Crystal record: BeAg2HfS4 (I-42m)

This crystal was modelled from BeAg2SnS4 (I-42m; itself a constructed crystal) by replacing Sn by Hf.

r2SCAN: meta-GGA DFT (VASP), gave the structure
HSE06: hybrid DFT (VASP), at the r2SCAN geometry
PBEsol: plane-wave DFT (VASP), relaxed for itself

Computing times, on virtual CPUs of a shared Intel Xeon server
Method | k-points | One run
r2SCAN (VASP) | 8×8×8 | 5.8 min on 1 CPU
PBEsol (VASP) | 8×8×8 | 2.2 min on 1 CPU
MS2 (VASP) | 8×8×8 | 9.1 min on 2 CPUs
HSE06 (VASP) | 8×8×8 | 35 min on 16 CPUs
r2SCAN0 (VASP) | 3×3×3 | 3.8 min on 16 CPUs
One run is the wall time to compute the 8-atom cell from scratch, at fixed geometry with those k-points, plus any analysis of its bands, orbitals and charges, which differs between methods. HSE06 (VASP) takes its exact exchange from every second k-point along each axis. Semilocal runs correct the energies, forces and stresses of r2SCAN0 (VASP) for a coarse k-mesh, and a single run's time leaves them out.

The formation energy's elemental references include the S8 molecule.

data_BeAg2HfS4
_symmetry_space_group_name_H-M 'I-42m'
_symmetry_Int_Tables_number 121
_cell_length_a 5.384
_cell_length_b 5.384
_cell_length_c 11.676
_cell_angle_alpha 90
_cell_angle_beta 90
_cell_angle_gamma 90
loop_
_atom_site_label
_atom_site_fract_x
_atom_site_fract_y
_atom_site_fract_z
Be1 0 0 0
S1 0.2704 0.2704 0.3935
Ag1 0 0.5 0.25
Hf1 0 0 0.5

Hf has 4 S at 2.41 Å; Be has 4 S at 2.14 Å; Ag has 4 S at 2.54 Å.

Property | r2SCAN | HSE06 | PBEsol
Band gap (eV) | 2.19 | 2.90 | 1.78
Formation energy (eV/atom) | −0.906 | n/a | −0.754
Volume per atom (Å³) | 21.15 | n/a | 20.42
Bulk modulus (GPa) | 69 | n/a | 74
Shear modulus (GPa) | 15 | n/a | 11
Debye temperature from elasticity (K) | 204 | n/a | 177

In r2SCAN the gap is indirect; the valence edge is mainly S p and Ag d; the conduction edge is mainly Hf d. r2SCAN0 typically makes a semiconductor's gap 0.7 eV too wide. The hybrid r2SCAN0 in the program VASP disagrees on the band gap, giving 3.87 eV.

At 0 K, PBEsol finds no imaginary vibration at the zone centre.